Relaxed structures from a DFT study of H2 adsorbed on Mo(111)

They can include metastable forms and reference structures, such as a clean host or a free molecule. Learned potentials proposed many of the starting structures, and made any amorphous part.

A slab (H2Mo84), relaxed in rev-vdW-DF2 with the first 42 atoms held:
86
Lattice="11.7814 0 0 -5.8907 10.203 0 0 0 25" pbc="T T F"
Mo 9.257 0.486 6
Mo 1.683 1.943 6
Mo 5.891 3.401 6
Mo -1.683 4.859 6
Mo 2.525 6.316 6
Mo 6.732 7.774 6
Mo -0.841 9.231 6
Mo 6.732 0.972 6.909
Mo -0.841 2.429 6.909
Mo 3.366 3.887 6.909
Mo 7.574 5.344 6.909
Mo 0 6.802 6.909
Mo 4.208 8.26 6.909
Mo -3.366 9.717 6.909
Mo 0 0 7.818
Mo 4.208 1.458 7.818
Mo 8.415 2.915 7.818
Mo 0.842 4.373 7.818
Mo 5.049 5.83 7.818
Mo -2.525 7.288 7.818
Mo 1.683 8.745 7.818
Mo 9.257 0.486 8.727
Mo 1.683 1.943 8.727
Mo 5.891 3.401 8.727
Mo -1.683 4.859 8.727
Mo 2.525 6.316 8.727
Mo 6.732 7.774 8.727
Mo -0.841 9.231 8.727
Mo 6.732 0.972 9.636
Mo -0.841 2.429 9.636
Mo 3.366 3.887 9.636
Mo 7.574 5.344 9.636
Mo 0 6.802 9.636
Mo 4.208 8.26 9.636
Mo -3.366 9.717 9.636
Mo 0 0 10.545
Mo 4.208 1.458 10.545
Mo 8.415 2.915 10.545
Mo 0.842 4.373 10.545
Mo 5.049 5.83 10.545
Mo -2.525 7.288 10.545
Mo 1.683 8.745 10.545
Mo 9.257 0.486 11.466
Mo 1.685 1.943 11.468
Mo 5.891 3.403 11.468
Mo -1.68 4.852 11.461
Mo 2.524 6.318 11.465
Mo 6.73 7.774 11.465
Mo -0.84 9.234 11.465
Mo 6.73 0.968 12.402
Mo -0.842 2.421 12.399
Mo 3.365 3.883 12.404
Mo 7.576 5.342 12.396
Mo -0.006 6.797 12.394
Mo 4.206 8.255 12.402
Mo -3.365 9.709 12.402
Mo 4.199 1.455 13.291
Mo 8.409 2.914 13.288
Mo 0.837 4.375 13.289
Mo 5.049 5.828 13.29
Mo -2.526 7.278 13.256
Mo 1.676 8.741 13.289
Mo -5.889 10.201 13.29
Mo 9.251 0.483 14.296
Mo 1.674 1.948 14.295
Mo 5.884 3.401 14.304
Mo -1.691 4.858 14.28
Mo 2.518 6.318 14.299
Mo 6.735 7.772 14.274
Mo -0.855 9.222 14.273
Mo 6.72 0.962 15.021
Mo -0.848 2.426 15.019
Mo 3.358 3.888 15.025
Mo 7.584 5.356 15.029
Mo -0.027 6.8 15.028
Mo 4.212 8.258 15.021
Mo -3.368 9.708 15.032
Mo 11.772 0.003 15.741
Mo 4.195 1.46 15.74
Mo 8.409 2.913 15.739
Mo 0.827 4.376 15.74
Mo 5.039 5.827 15.739
Mo 1.673 8.742 15.738
Mo -2.512 7.219 15.816
H -3.012 8.553 17.201
H -2.78 7.877 17.658

A slab (H2Mo84), relaxed in rev-vdW-DF2 with the first 42 atoms held:
86
Lattice="11.7814 0 0 -5.8907 10.203 0 0 0 25" pbc="T T F"
Mo 9.257 0.486 6
Mo 1.683 1.943 6
Mo 5.891 3.401 6
Mo -1.683 4.859 6
Mo 2.525 6.316 6
Mo 6.732 7.774 6
Mo -0.841 9.231 6
Mo 6.732 0.972 6.909
Mo -0.841 2.429 6.909
Mo 3.366 3.887 6.909
Mo 7.574 5.344 6.909
Mo 0 6.802 6.909
Mo 4.208 8.26 6.909
Mo -3.366 9.717 6.909
Mo 0 0 7.818
Mo 4.208 1.458 7.818
Mo 8.415 2.915 7.818
Mo 0.842 4.373 7.818
Mo 5.049 5.83 7.818
Mo -2.525 7.288 7.818
Mo 1.683 8.745 7.818
Mo 9.257 0.486 8.727
Mo 1.683 1.943 8.727
Mo 5.891 3.401 8.727
Mo -1.683 4.859 8.727
Mo 2.525 6.316 8.727
Mo 6.732 7.774 8.727
Mo -0.841 9.231 8.727
Mo 6.732 0.972 9.636
Mo -0.841 2.429 9.636
Mo 3.366 3.887 9.636
Mo 7.574 5.344 9.636
Mo 0 6.802 9.636
Mo 4.208 8.26 9.636
Mo -3.366 9.717 9.636
Mo 0 0 10.545
Mo 4.208 1.458 10.545
Mo 8.415 2.915 10.545
Mo 0.842 4.373 10.545
Mo 5.049 5.83 10.545
Mo -2.525 7.288 10.545
Mo 1.683 8.745 10.545
Mo 9.258 0.488 11.468
Mo 1.686 1.937 11.461
Mo 5.89 3.403 11.465
Mo -1.685 4.859 11.465
Mo 2.526 6.319 11.465
Mo 6.733 7.774 11.466
Mo -0.84 9.231 11.467
Mo 6.732 0.968 12.404
Mo -0.84 2.427 12.396
Mo 3.36 3.882 12.394
Mo 7.572 5.34 12.402
Mo 0.001 6.793 12.402
Mo 4.206 8.256 12.403
Mo -3.367 9.709 12.399
Mo 11.775 0 13.289
Mo 4.204 1.459 13.289
Mo 8.415 2.912 13.29
Mo 0.839 4.363 13.256
Mo 5.042 5.826 13.289
Mo -2.522 7.287 13.29
Mo 1.675 8.743 13.291
Mo 9.252 0.486 14.305
Mo 1.677 1.944 14.28
Mo 5.885 3.403 14.298
Mo -1.68 4.858 14.271
Mo 2.511 6.307 14.275
Mo 6.726 7.771 14.295
Mo -0.849 9.237 14.295
Mo 6.724 0.973 15.025
Mo -0.832 2.441 15.029
Mo 3.34 3.884 15.027
Mo 7.578 5.343 15.02
Mo -0.002 6.793 15.032
Mo 4.196 8.25 15.021
Mo -3.373 9.714 15.019
Mo 11.776 -0.001 15.739
Mo 4.194 1.462 15.74
Mo 8.405 2.912 15.739
Mo 5.039 5.826 15.737
Mo -2.534 7.292 15.74
Mo 1.672 8.747 15.74
Mo 0.85 4.304 15.815
H 0.245 5.594 17.21
H 0.468 4.915 17.662

A slab (H2Mo84), relaxed in rev-vdW-DF2 with the first 42 atoms held:
86
Lattice="11.7814 0 0 -5.8907 10.203 0 0 0 25" pbc="T T F"
Mo 9.257 0.486 6
Mo 1.683 1.943 6
Mo 5.891 3.401 6
Mo -1.683 4.859 6
Mo 2.525 6.316 6
Mo 6.732 7.774 6
Mo -0.841 9.231 6
Mo 6.732 0.972 6.909
Mo -0.841 2.429 6.909
Mo 3.366 3.887 6.909
Mo 7.574 5.344 6.909
Mo 0 6.802 6.909
Mo 4.208 8.26 6.909
Mo -3.366 9.717 6.909
Mo 0 0 7.818
Mo 4.208 1.458 7.818
Mo 8.415 2.915 7.818
Mo 0.842 4.373 7.818
Mo 5.049 5.83 7.818
Mo -2.525 7.288 7.818
Mo 1.683 8.745 7.818
Mo 9.257 0.486 8.727
Mo 1.683 1.943 8.727
Mo 5.891 3.401 8.727
Mo -1.683 4.859 8.727
Mo 2.525 6.316 8.727
Mo 6.732 7.774 8.727
Mo -0.841 9.231 8.727
Mo 6.732 0.972 9.636
Mo -0.841 2.429 9.636
Mo 3.366 3.887 9.636
Mo 7.574 5.344 9.636
Mo 0 6.802 9.636
Mo 4.208 8.26 9.636
Mo -3.366 9.717 9.636
Mo 0 0 10.545
Mo 4.208 1.458 10.545
Mo 8.415 2.915 10.545
Mo 0.842 4.373 10.545
Mo 5.049 5.83 10.545
Mo -2.525 7.288 10.545
Mo 1.683 8.745 10.545
Mo 9.255 0.486 11.466
Mo 1.689 1.949 11.46
Mo 5.891 3.402 11.465
Mo -1.683 4.857 11.467
Mo 2.526 6.319 11.467
Mo 6.733 7.772 11.464
Mo -0.842 9.231 11.466
Mo 6.73 0.967 12.402
Mo -0.841 2.42 12.394
Mo 3.367 3.886 12.399
Mo 7.572 5.339 12.402
Mo -0.003 6.796 12.404
Mo 4.209 8.258 12.401
Mo -3.371 9.714 12.396
Mo 0.001 0.006 13.255
Mo 4.205 1.455 13.288
Mo 8.415 2.914 13.29
Mo 0.834 4.37 13.288
Mo 5.042 5.836 13.29
Mo -2.53 7.29 13.289
Mo 1.681 8.742 13.291
Mo 9.257 0.479 14.271
Mo 1.678 1.937 14.278
Mo 5.884 3.399 14.295
Mo -1.692 4.852 14.301
Mo 2.512 6.307 14.295
Mo 6.721 7.78 14.276
Mo -0.848 9.229 14.301
Mo 6.736 0.967 15.022
Mo -0.837 2.406 15.027
Mo 3.359 3.883 15.018
Mo 7.561 5.35 15.021
Mo -0.007 6.795 15.024
Mo 4.205 8.259 15.034
Mo -3.391 9.722 15.027
Mo 4.197 1.455 15.738
Mo 8.403 2.911 15.737
Mo 0.831 4.358 15.74
Mo 5.033 5.822 15.741
Mo -2.534 7.283 15.737
Mo 1.669 8.733 15.741
Mo 0.028 0.047 15.813
H 4.887 9.247 17.178
H 5.357 9.787 17.643

A slab (H2Mo84), relaxed in rev-vdW-DF2 with the first 42 atoms held:
86
Lattice="11.7814 0 0 -5.8907 10.203 0 0 0 25" pbc="T T F"
Mo 9.257 0.486 6
Mo 1.683 1.943 6
Mo 5.891 3.401 6
Mo -1.683 4.859 6
Mo 2.525 6.316 6
Mo 6.732 7.774 6
Mo -0.841 9.231 6
Mo 6.732 0.972 6.909
Mo -0.841 2.429 6.909
Mo 3.366 3.887 6.909
Mo 7.574 5.344 6.909
Mo 0 6.802 6.909
Mo 4.208 8.26 6.909
Mo -3.366 9.717 6.909
Mo 0 0 7.818
Mo 4.208 1.458 7.818
Mo 8.415 2.915 7.818
Mo 0.842 4.373 7.818
Mo 5.049 5.83 7.818
Mo -2.525 7.288 7.818
Mo 1.683 8.745 7.818
Mo 9.257 0.486 8.727
Mo 1.683 1.943 8.727
Mo 5.891 3.401 8.727
Mo -1.683 4.859 8.727
Mo 2.525 6.316 8.727
Mo 6.732 7.774 8.727
Mo -0.841 9.231 8.727
Mo 6.732 0.972 9.636
Mo -0.841 2.429 9.636
Mo 3.366 3.887 9.636
Mo 7.574 5.344 9.636
Mo 0 6.802 9.636
Mo 4.208 8.26 9.636
Mo -3.366 9.717 9.636
Mo 0 0 10.545
Mo 4.208 1.458 10.545
Mo 8.415 2.915 10.545
Mo 0.842 4.373 10.545
Mo 5.049 5.83 10.545
Mo -2.525 7.288 10.545
Mo 1.683 8.745 10.545
Mo 9.258 0.488 11.467
Mo 1.684 1.942 11.464
Mo 5.89 3.401 11.466
Mo -1.685 4.859 11.466
Mo 2.53 6.322 11.46
Mo 6.733 7.775 11.465
Mo -0.841 9.23 11.466
Mo 6.729 0.967 12.404
Mo -0.84 2.428 12.401
Mo 3.361 3.884 12.396
Mo 7.571 5.34 12.402
Mo 0.001 6.793 12.394
Mo 4.208 8.258 12.399
Mo -3.368 9.712 12.402
Mo 11.774 0.005 13.29
Mo 4.202 1.46 13.289
Mo 8.414 2.912 13.291
Mo 0.843 4.379 13.255
Mo 5.047 5.827 13.288
Mo -2.524 7.286 13.29
Mo 1.676 8.743 13.288
Mo 9.244 0.477 14.295
Mo 1.672 1.95 14.275
Mo 5.883 3.399 14.301
Mo -1.683 4.852 14.273
Mo 2.519 6.311 14.278
Mo 6.726 7.772 14.295
Mo -0.851 9.225 14.301
Mo 6.725 0.965 15.023
Mo -0.845 2.43 15.034
Mo 3.341 3.892 15.027
Mo 7.578 5.339 15.022
Mo 0.005 6.779 15.027
Mo 4.2 8.255 15.018
Mo -3.379 9.722 15.021
Mo 4.199 1.452 15.737
Mo 8.402 2.903 15.741
Mo 5.038 5.828 15.738
Mo -2.537 7.283 15.737
Mo 1.673 8.732 15.74
Mo 5.874 10.194 15.741
Mo 0.872 4.418 15.813
H -0.103 3.366 17.183
H 0.368 3.905 17.646
